Relaxed structures: R3c LiTaO3(11-20) on Fd-3m La2Hf2O7(110)

2 cells of LiTaO3(11-20) on 1 of La2Hf2O7(110), with [2-201] along [1-10]; the film is strained by +5.0% and −4.4% in the plane and +0.6% along its normal. The learned potential PET-MAD placed the film on the substrate, for up to three pairs of terminations. DFT then relaxed up to 6 Å on each side of the interface, with the rest of the substrate held and the rest of the film rigid, and the same atoms of each slab alone.

The strained slab of R3c LiTaO3(11-20) alone (32 Li, 96 O and 32 Ta atoms), relaxed in r2SCAN+rVV10:
160
Lattice="7.5917 0 0 0 10.7363 0 0 0 34.56" pbc="T T F"
Li 4.784 3.607 6.866
O 5.255 1.832 7.122
O 2.563 1.133 7.196
O 5.987 5.112 7.154
Li 0.151 4.212 7.333
O 1.76 5.215 7.372
O 3.914 7.031 7.915
O 0.057 0.115 8.31
O 0.049 2.601 8.354
Ta 5.696 6.39 8.423
Ta 2.028 6.559 8.509
O 0.026 7.048 8.504
Ta 6.121 1.319 8.573
Ta 1.586 1.405 8.606
Li 0.296 9.033 8.797
Li 4.025 8.984 8.791
O 2.207 8.508 9.364
O 5.149 10.568 9.519
O 2.485 2.916 9.589
O 5.204 5.211 9.734
O 5.401 7.899 9.934
O 5.545 2.41 10.105
O 2.291 5.745 10.148
O 2.121 0.372 10.201
O 0.119 4.231 10.627
O 0.019 9.477 10.638
Li 4.037 1.08 10.9
Ta 2.092 3.912 11.124
Ta 1.994 9.335 11.112
Ta 5.773 9.367 11.088
Ta 5.92 3.966 11.159
Li 4.231 6.326 11.192
Li 0.378 6.217 11.39
Li 0.374 0.819 11.496
O 3.895 4.088 11.746
O 3.813 9.439 11.681
O 6.152 0.399 12.088
O 6.173 5.763 12.106
O 1.413 2.434 12.174
O 1.421 7.795 12.154
O 1.52 5.133 12.716
O 1.469 10.485 12.729
O 6.174 3.089 12.828
O 6.073 8.435 12.766
O 3.863 1.42 13.099
O 3.863 6.788 13.099
Ta 2.064 1.31 13.72
Ta 5.859 1.309 13.749
Li 0.358 3.679 13.718
Ta 2.064 6.678 13.72
Ta 5.859 6.677 13.749
Li 0.358 9.047 13.718
Li 4.152 3.673 13.751
Li 4.152 9.041 13.751
O 0.068 1.416 14.367
O 0.068 6.785 14.367
O 2.376 3.083 14.652
O 2.376 8.451 14.652
O 5.244 5.146 14.755
O 5.244 10.514 14.755
O 5.245 2.464 15.281
O 5.245 7.832 15.281
O 2.378 0.396 15.384
O 2.378 5.764 15.384
O 0.068 4.104 15.671
O 0.068 9.472 15.671
Li 0.356 0.989 16.323
Li 4.154 0.995 16.29
Ta 2.063 3.993 16.321
Ta 5.859 3.994 16.293
Li 0.356 6.357 16.323
Li 4.154 6.363 16.29
Ta 2.063 9.361 16.321
Ta 5.859 9.362 16.293
O 3.863 4.101 16.939
O 3.863 9.469 16.939
O 6.172 0.398 17.224
O 6.172 5.767 17.224
O 1.448 2.462 17.327
O 1.448 7.83 17.327
O 1.449 5.148 17.853
O 1.449 10.516 17.853
O 6.174 3.08 17.956
O 6.174 8.448 17.956
O 3.863 1.42 18.243
O 3.863 6.788 18.243
Ta 2.064 1.31 18.865
Ta 5.859 1.309 18.893
Li 0.358 3.679 18.862
Li 4.152 3.673 18.896
Ta 2.064 6.678 18.865
Ta 5.859 6.677 18.893
Li 0.358 9.047 18.862
Li 4.152 9.041 18.896
O 0.068 1.416 19.511
O 0.068 6.785 19.511
O 2.376 3.083 19.796
O 2.376 8.451 19.796
O 5.244 5.146 19.899
O 5.244 10.514 19.899
O 5.245 2.464 20.425
O 5.245 7.832 20.425
O 2.378 0.396 20.528
O 2.378 5.764 20.528
O 0.068 4.104 20.815
O 0.068 9.472 20.815
Li 4.154 0.995 21.434
Ta 5.859 3.994 21.437
Li 4.154 6.363 21.434
Ta 5.859 9.362 21.437
Li 0.356 0.989 21.468
Ta 2.063 3.993 21.466
Li 0.356 6.357 21.468
Ta 2.063 9.361 21.466
O 3.863 4.101 22.083
O 3.863 9.469 22.083
O 6.16 0.399 22.39
O 6.16 5.768 22.39
O 1.475 2.467 22.476
O 1.475 7.835 22.476
O 1.396 5.14 23.017
O 1.396 10.508 23.017
O 6.192 3.081 23.069
O 6.192 8.449 23.069
O 3.848 1.349 23.426
O 3.848 6.717 23.426
Li 0.398 3.551 23.817
Li 0.398 8.919 23.817
Li 4.181 3.767 24.043
Li 4.181 9.135 24.043
Ta 2.058 1.248 24.056
Ta 5.882 1.282 24.058
Ta 2.058 6.616 24.056
Ta 5.882 6.65 24.058
O 0.068 1.553 24.699
O 0.068 6.921 24.699
O 2.239 3.129 24.961
O 2.239 8.497 24.961
O 5.472 5.211 25.21
O 5.472 10.579 25.21
O 5.046 2.583 25.373
O 5.046 7.951 25.373
O 2.42 0.389 25.681
O 2.42 5.758 25.681
Li 4.119 0.868 26.498
Li 4.119 6.236 26.498
Ta 5.75 3.677 26.737
Ta 2.027 3.862 26.662
O 0.105 4.436 26.738
Ta 5.75 9.045 26.737
Ta 2.027 9.23 26.662
O 0.105 9.805 26.738
Li 0.242 1.218 26.925
Li 0.242 6.586 26.925
O 3.977 4.255 27.31
O 3.977 9.623 27.31
O 6.225 2.205 27.638
O 1.786 2.345 27.554
O 6.225 7.574 27.638
O 1.786 7.713 27.554

The interface (20 Hf, 20 La, 32 Li, 166 O and 32 Ta atoms), relaxed in r2SCAN+rVV10:
270
Lattice="7.5917 0 0 0 10.7363 0 0 0 53.76" pbc="T T F"
O 1.687 8.109 6.587
O 5.905 8.106 6.592
La 3.79 9.571 6.797
Hf 7.59 9.229 6.931
O 1.476 0.012 7.148
O 6.118 0.011 7.146
O 3.797 0.723 8.426
La 1.924 6.697 8.559
La 5.668 6.697 8.558
O 3.793 8.301 8.614
Hf 1.805 1.203 8.749
Hf 5.788 1.2 8.749
O 0 2.124 8.679
O 3.796 5.185 8.668
O 0.001 5.505 8.696
O 0.002 8.545 8.743
O 2.256 2.701 10.114
O 5.335 2.703 10.111
O 1.581 10.7 10.25
O 6.01 10.699 10.253
La 7.59 4.045 10.414
Hf 3.795 4.097 10.439
Hf 0 9.323 10.641
La 3.795 9.255 10.655
O 2.236 5.364 10.936
O 5.355 5.362 10.938
O 1.579 8.074 10.927
O 6.014 8.072 10.924
O 3.796 0 12.46
La 1.898 1.342 12.46
La 5.694 1.342 12.46
O 0 2.684 12.46
O 3.796 3.165 12.46
O 0 5.849 12.46
Hf 1.898 6.71 12.46
Hf 5.694 6.71 12.46
O 3.796 7.572 12.46
O 0 10.256 12.46
O 2.238 5.368 14.018
O 5.354 5.368 14.018
O 1.558 8.052 14.018
O 6.034 8.052 14.018
La 0 4.026 14.358
Hf 3.796 4.026 14.358
Hf 0 9.394 14.358
La 3.796 9.394 14.358
O 1.558 0 14.698
O 6.034 0 14.698
O 2.238 2.684 14.698
O 5.354 2.684 14.698
O 3.796 0.481 16.256
Hf 1.898 1.342 16.256
Hf 5.694 1.342 16.256
O 0 2.203 16.256
O 3.796 4.887 16.256
O 0 5.368 16.256
La 1.898 6.71 16.256
La 5.694 6.71 16.256
O 3.796 8.052 16.256
O 0 8.533 16.256
O 1.558 0 17.814
O 6.034 0 17.814
O 2.238 2.684 17.814
O 5.354 2.684 17.814
La 0 4.026 18.154
Hf 3.796 4.026 18.154
Hf 0 9.394 18.154
La 3.796 9.394 18.154
O 2.238 5.368 18.494
O 5.354 5.368 18.494
O 1.558 8.052 18.494
O 6.034 8.052 18.494
La 1.92 1.395 20.009
La 5.668 1.396 20.045
O -0.001 5.846 20.034
Hf 1.885 6.674 20.042
Hf 5.71 6.678 20.034
O 3.804 7.55 20.046
O 0.007 2.711 20.082
O 3.799 3.193 20.072
O 7.561 10.274 20.066
O 3.787 10.706 20.088
O 1.521 8.132 21.456
O 2.286 5.378 21.56
O 5.388 5.391 21.625
O 6.018 8.043 21.615
La 3.709 9.143 21.867
Hf 7.577 9.328 21.911
La 0.067 4.124 22.065
Hf 3.81 4.13 22.066
O 5.371 2.727 22.282
O 2.203 2.771 22.301
O 1.599 10.731 22.259
O 5.948 10.717 22.277
Hf 1.774 1.33 23.666
Hf 5.746 1.308 23.684
O 0.009 8.537 23.847
O 7.554 2.202 23.852
O 3.858 5.084 23.901
O 0.147 5.532 23.855
La 5.769 6.689 23.866
O 3.763 8.168 24
O 3.752 1.098 24.142
La 2.086 6.471 24.55
O 1.401 0.054 25.203
O 6 10.674 25.224
Hf 7.573 9.448 25.634
La 3.684 9.919 25.679
O 6.4 7.553 26.158
O 1.769 8.417 26.353
O 2.71 6.004 27.035
O 6.88 4.095 27.347
O 3.073 0.58 27.469
O 4.422 2.833 27.576
O 4.265 8.345 27.619
O 7.046 9.574 27.623
Li 4.099 4.874 27.909
Ta 2.464 7.574 27.998
Ta 6.272 7.85 28.05
O 0.681 1.952 28.156
Ta 6.251 2.635 28.181
Li 0.536 5.256 28.194
Ta 2.607 2.157 28.315
Li 0.804 10.611 28.389
O 0.509 7.288 28.479
Li 4.287 10.167 28.64
O 2.669 4.037 29.091
O 5.668 6.199 29.103
O 5.653 0.833 29.213
O 2.505 9.402 29.23
O 5.976 3.405 29.846
O 2.767 6.752 29.777
O 5.767 8.823 29.781
O 2.797 1.474 30.005
O 0.485 5.221 30.193
O 0.478 10.707 30.267
Ta 2.442 5.027 30.749
Li 0.787 7.361 30.69
Li 4.5 7.508 30.677
Ta 6.232 10.438 30.712
Li 4.669 2.064 30.841
Ta 6.247 5.168 30.754
Ta 2.398 10.333 30.869
Li 0.702 1.947 31.041
O 4.282 5.103 31.304
O 4.239 10.46 31.355
O 6.567 6.845 31.703
O 6.495 1.448 31.753
O 1.813 3.504 31.806
O 1.731 8.846 31.843
O 1.917 6.192 32.333
O 1.841 0.813 32.406
O 6.529 4.161 32.412
O 6.515 9.507 32.432
O 4.245 2.499 32.737
O 4.245 7.867 32.737
Ta 2.446 2.39 33.359
Ta 6.241 2.389 33.388
Li 0.741 4.758 33.356
Li 4.534 4.753 33.39
Ta 2.446 7.758 33.359
Ta 6.241 7.757 33.388
Li 0.741 10.127 33.356
Li 4.534 10.121 33.39
O 0.45 2.496 34.006
O 0.45 7.864 34.006
O 2.758 4.162 34.291
O 2.758 9.53 34.291
O 5.626 0.857 34.394
O 5.626 6.226 34.394
O 5.627 3.544 34.919
O 5.627 8.912 34.919
O 2.76 1.476 35.022
O 2.76 6.844 35.022
O 0.45 5.183 35.309
O 0.45 10.551 35.309
Li 4.536 2.074 35.928
Ta 6.242 5.074 35.931
Li 4.536 7.442 35.928
Ta 6.242 10.442 35.931
Li 0.738 2.069 35.962
Ta 2.445 5.073 35.96
Li 0.738 7.437 35.962
Ta 2.445 10.441 35.96
O 4.245 5.18 36.578
O 4.245 10.548 36.578
O 6.554 1.478 36.863
O 6.554 6.846 36.863
O 1.831 3.542 36.966
O 1.831 8.91 36.966
O 1.831 0.86 37.491
O 1.831 6.228 37.491
O 6.556 4.16 37.594
O 6.556 9.528 37.594
O 4.245 2.499 37.882
O 4.245 7.867 37.882
Ta 2.446 2.39 38.503
Ta 6.241 2.389 38.532
Li 0.741 4.758 38.5
Li 4.534 4.753 38.534
Ta 2.446 7.758 38.503
Ta 6.241 7.757 38.532
Li 0.741 10.127 38.5
Li 4.534 10.121 38.534
O 0.45 2.496 39.15
O 0.45 7.864 39.15
O 2.758 4.162 39.435
O 2.758 9.53 39.435
O 5.626 0.857 39.538
O 5.626 6.226 39.538
O 5.627 3.544 40.063
O 5.627 8.912 40.063
O 2.76 1.476 40.166
O 2.76 6.844 40.166
O 0.45 5.183 40.454
O 0.45 10.551 40.454
Li 0.738 2.069 41.106
Li 4.536 2.074 41.072
Ta 2.445 5.073 41.104
Ta 6.242 5.074 41.075
Li 0.738 7.437 41.106
Li 4.536 7.442 41.072
Ta 2.445 10.441 41.104
Ta 6.242 10.442 41.075
O 4.245 5.18 41.722
O 4.245 10.548 41.722
O 6.504 1.455 42.036
O 6.504 6.823 42.036
O 1.864 3.534 42.12
O 1.864 8.902 42.12
O 1.797 0.827 42.648
O 1.797 6.195 42.648
O 6.601 4.131 42.721
O 6.601 9.499 42.721
O 4.234 2.542 43.112
O 4.234 7.91 43.112
Li 0.807 4.646 43.457
Li 0.807 10.014 43.457
Li 4.423 4.706 43.641
Li 4.423 10.074 43.641
Ta 2.44 2.266 43.729
Ta 6.239 2.479 43.716
Ta 2.44 7.634 43.729
Ta 6.239 7.847 43.716
O 0.456 2.461 44.326
O 0.456 7.829 44.326
O 5.643 0.753 44.572
O 2.567 4.14 44.573
O 5.643 6.121 44.572
O 2.567 9.508 44.573
O 5.703 3.528 45.246
O 5.703 8.896 45.246
O 2.769 1.373 45.342
O 2.769 6.741 45.342
Ta 5.988 0.031 46.242
Ta 5.988 5.399 46.242
O 0.378 0.042 46.261
Li 0.569 2.112 46.342
Ta 2.326 4.809 46.29
O 0.378 5.41 46.261
Li 0.569 7.48 46.342
Ta 2.326 10.177 46.29
Li 4.47 2.707 46.586
Li 4.47 8.075 46.586
O 4.171 4.801 46.905
O 4.171 10.169 46.905
O 1.85 3.306 47.133
O 1.85 8.674 47.133
O 5.88 1.551 47.195
O 5.88 6.919 47.195

The strained slab of R3c LiTaO3(11-20) alone (32 Li, 96 O and 32 Ta atoms), relaxed in r2SCAN+rVV10:
160
Lattice="7.5917 0 0 0 10.7363 0 0 0 33.6" pbc="T T F"
O 5.689 9.581 6.817
O 2.077 0.63 6.912
O 6.056 4.286 6.945
O 1.759 5.954 6.921
O 4.216 2.253 7.132
O 4.121 7.422 7.158
Li 4.307 0.044 7.347
Li 4.515 5.355 7.5
Li 0.369 4.821 7.579
Ta 2.277 7.446 7.745
O 0.345 8.137 7.698
Ta 2.364 2.169 7.79
O 0.416 2.643 7.813
Ta 6.009 2.708 7.838
Ta 5.951 8.101 7.774
Li 0.875 10.138 7.801
O 2.822 4.063 8.727
O 2.687 9.4 8.714
O 5.678 0.855 8.809
O 5.679 6.249 8.845
O 2.626 1.453 9.482
O 5.656 3.43 9.505
O 2.513 6.813 9.478
O 5.675 8.822 9.46
O 0.441 5.113 9.723
O 0.467 10.563 9.733
Ta 2.437 4.952 10.332
Ta 6.243 5.16 10.346
Ta 2.447 10.321 10.344
Ta 6.246 10.528 10.325
Li 4.452 2.026 10.415
Li 4.452 7.382 10.391
Li 0.792 1.952 10.597
Li 0.803 7.333 10.624
O 4.239 10.572 10.945
O 4.225 5.232 10.953
O 6.585 1.45 11.336
O 6.609 6.814 11.345
O 1.786 3.505 11.407
O 1.785 8.88 11.412
O 1.865 0.844 11.934
O 1.858 6.216 11.941
O 6.494 4.147 12.03
O 6.504 9.508 12.008
O 4.243 2.501 12.333
O 4.243 7.869 12.333
Ta 2.443 2.391 12.954
Ta 6.239 2.39 12.983
Li 0.738 4.76 12.951
Li 4.532 4.755 12.985
Ta 2.443 7.759 12.954
Ta 6.239 7.758 12.983
Li 0.738 10.128 12.951
Li 4.532 10.123 12.985
O 0.447 2.498 13.601
O 0.447 7.866 13.601
O 2.756 4.164 13.886
O 2.756 9.532 13.886
O 5.624 0.859 13.989
O 5.624 6.227 13.989
O 5.625 3.546 14.515
O 5.625 8.914 14.515
O 2.757 1.478 14.618
O 2.757 6.846 14.618
O 0.447 5.185 14.905
O 0.447 10.553 14.905
Li 4.534 2.076 15.524
Ta 6.239 5.075 15.526
Li 4.534 7.444 15.524
Ta 6.239 10.444 15.526
Li 0.736 2.071 15.557
Ta 2.443 5.074 15.555
Li 0.736 7.439 15.557
Ta 2.443 10.442 15.555
O 4.243 5.182 16.173
O 4.243 10.55 16.173
O 6.551 1.48 16.458
O 6.551 6.848 16.458
O 1.828 3.543 16.561
O 1.828 8.911 16.561
O 1.829 0.862 17.087
O 1.829 6.23 17.087
O 6.553 4.162 17.19
O 6.553 9.53 17.19
O 4.243 2.501 17.477
O 4.243 7.869 17.477
Ta 2.443 2.391 18.099
Ta 6.239 2.39 18.127
Li 0.738 4.76 18.096
Li 4.532 4.755 18.129
Ta 2.443 7.759 18.099
Ta 6.239 7.758 18.127
Li 0.738 10.128 18.096
Li 4.532 10.123 18.129
O 0.447 2.498 18.745
O 0.447 7.866 18.745
O 2.756 4.164 19.03
O 2.756 9.532 19.03
O 5.624 0.859 19.133
O 5.624 6.227 19.133
O 5.625 3.546 19.659
O 5.625 8.914 19.659
O 2.757 1.478 19.762
O 2.757 6.846 19.762
O 0.447 5.185 20.049
O 0.447 10.553 20.049
Li 0.736 2.071 20.702
Li 4.534 2.076 20.668
Ta 2.443 5.074 20.7
Ta 6.239 5.075 20.671
Li 0.736 7.439 20.702
Li 4.534 7.444 20.668
Ta 2.443 10.442 20.7
Ta 6.239 10.444 20.671
O 4.243 5.182 21.317
O 4.243 10.55 21.317
O 6.501 1.457 21.632
O 6.501 6.825 21.632
O 1.862 3.536 21.715
O 1.862 8.904 21.715
O 1.794 0.829 22.244
O 1.794 6.197 22.244
O 6.598 4.133 22.316
O 6.598 9.501 22.316
O 4.232 2.543 22.708
O 4.232 7.911 22.708
Li 0.804 4.648 23.052
Li 0.804 10.016 23.052
Li 4.421 4.707 23.237
Li 4.421 10.075 23.237
Ta 2.437 2.267 23.325
Ta 6.237 2.481 23.312
Ta 2.437 7.636 23.325
Ta 6.237 7.849 23.312
O 0.454 2.462 23.921
O 0.454 7.831 23.921
O 5.641 0.755 24.167
O 2.565 4.142 24.169
O 5.641 6.123 24.167
O 2.565 9.51 24.169
O 5.7 3.529 24.841
O 5.7 8.898 24.841
O 2.767 1.375 24.937
O 2.767 6.743 24.937
Ta 5.986 0.033 25.837
Ta 5.986 5.401 25.837
O 0.376 0.043 25.857
Li 0.567 2.113 25.937
Ta 2.323 4.811 25.886
O 0.376 5.412 25.857
Li 0.567 7.481 25.937
Ta 2.323 10.179 25.886
Li 4.468 2.709 26.181
Li 4.468 8.077 26.181
O 4.168 4.803 26.501
O 4.168 10.171 26.501
O 1.847 3.307 26.729
O 1.847 8.675 26.729
O 5.877 1.553 26.791
O 5.877 6.921 26.791
